Relaxed structures: In0.375Ga0.625As0.8125Sb0.1875/Al0.5Ga0.5As0.125Sb0.875 on InP(001)

Each layer is strained to the substrate's lattice, and an alloy is one quasirandom cell.

Bulk Al0.5Ga0.5As0.125Sb0.875, strained in its (001) plane (8 Al, 2 As, 8 Ga and 14 Sb atoms), relaxed in r2SCAN+rVV10:
32
Lattice="8.3226 0 0 0 8.3226 0 0 0 12.5077" pbc="T T T"
Al 0.014 4.277 0.675
Al 4.154 4.164 0.786
Al 0.103 8.219 0.77
Ga 4.059 8.312 0.861
Sb 2.053 4.179 2.336
Sb 6.274 4.173 2.316
As 2.058 8.294 2.312
Sb 6.252 8.311 2.3
Al 2.07 1.961 3.798
Ga 2.086 6.337 3.829
Al 6.25 2.072 3.897
Al 6.236 6.25 3.908
Sb 0.028 6.266 5.444
Sb 0.027 2.056 5.455
Sb 4.135 2.066 5.472
Sb 4.133 6.259 5.46
Al 0.018 4.165 7.018
Ga 4.136 4.183 7.05
Ga 0.006 8.318 7.039
Ga 4.156 8.304 7.066
Sb 2.067 4.183 8.643
Sb 6.249 4.191 8.626
Sb 2.064 8.304 8.626
Sb 6.26 8.301 8.611
Ga 2.082 2.076 10.159
Al 6.243 2.065 10.183
Ga 1.997 6.25 10.245
Ga 6.331 6.269 10.258
Sb 0.026 2.062 11.75
As 0.019 6.271 11.734
Sb 4.149 6.266 11.744
Sb 4.136 2.05 11.754

A superlattice of the two layers (14 Al, 23 As, 25 Ga, 9 In and 25 Sb atoms), relaxed in r2SCAN:
96
Lattice="8.3226 0 0 0 8.3226 0 0 0 36.4977" pbc="T T T"
Ga 0.021 4.082 0.661
Ga 4.14 4.106 0.661
In 0.001 0.077 0.797
Ga 4.157 0.068 0.751
As 2.078 4.038 2.043
As 6.244 4.045 2.033
As 2.195 0.132 2.231
As 6.126 0.128 2.223
In 2.054 6.184 3.539
Ga 6.195 2.143 3.641
Ga 2.126 2.156 3.636
In 6.277 6.198 3.56
As 0.01 2.121 4.938
As 4.148 2.229 5.116
As 0.016 6.223 5.135
Sb 4.152 6.131 5.289
In 0.077 0.071 6.572
In 4.063 0.148 6.715
In 0.002 4.103 6.667
Ga 4.156 4.045 6.804
As 2.145 4.108 8.222
As 6.175 4.093 8.222
As 2.025 0.032 8.338
Sb 6.278 0.017 8.329
Ga 2.029 6.189 9.613
Ga 2.088 2.115 9.688
Ga 6.298 6.085 9.674
Ga 6.223 2.188 9.762
As 0.01 2.212 11.018
As 4.144 2.11 11.131
As 0.014 6.089 11.066
Sb 4.152 6.222 11.191
In 8.319 0.033 12.451
Ga 4.164 0.135 12.606
Ga 0.015 4.094 12.554
Ga 4.148 4.037 12.656
As 2.13 0.128 13.983
As 6.192 0.129 13.994
As 2.049 4.033 13.974
As 6.273 4.039 13.98
In 2.029 6.241 15.38
In 6.302 6.256 15.415
Ga 2.064 2.081 15.478
Ga 6.259 2.07 15.503
As 0.021 2.062 16.909
As 4.14 2.064 16.887
As 0.024 6.277 17.048
Sb 4.146 6.247 17.101
Al 0.015 4.14 18.289
Al 0.093 0.041 18.388
Al 4.155 3.992 18.408
Ga 4.068 0.145 18.47
As 2.059 0.056 19.921
Sb 6.251 0.064 19.926
Sb 6.276 4.112 19.932
Sb 2.054 4.126 19.953
Ga 2.088 6.354 21.375
Al 2.069 1.974 21.476
Al 6.23 6.254 21.451
Al 6.255 2.083 21.586
Sb 0.023 6.267 23.004
Sb 4.135 6.262 23.031
Sb 0.033 2.06 23.122
Sb 4.134 2.072 23.133
Al 0.018 4.195 24.632
Ga 0.008 8.29 24.649
Ga 4.133 4.21 24.669
Ga 4.159 8.283 24.681
Sb 6.251 4.203 26.244
Sb 2.063 8.293 26.239
Sb 6.266 8.296 26.226
Sb 2.064 4.195 26.263
Ga 2.08 2.073 27.771
Al 6.25 2.067 27.796
Ga 1.996 6.254 27.867
Ga 6.34 6.274 27.877
Sb 4.154 6.272 29.347
Sb 4.14 2.038 29.372
Sb 0.028 2.066 29.38
As 0.022 6.273 29.353
Al 0.017 4.29 30.812
Al 4.157 4.173 30.885
Al 0.104 8.209 30.903
Ga 4.063 8.294 30.995
Sb 6.258 4.207 32.43
As 2.059 8.265 32.449
Sb 6.258 8.283 32.439
Sb 2.075 4.203 32.452
Al 2.084 1.967 33.869
Al 6.238 2.086 33.965
Ga 2.095 6.324 34.014
Al 6.224 6.242 34.091
Sb 4.136 2.05 35.534
Sb 0.027 2.114 35.468
Sb 0.023 6.201 35.626
Sb 4.136 6.28 35.686
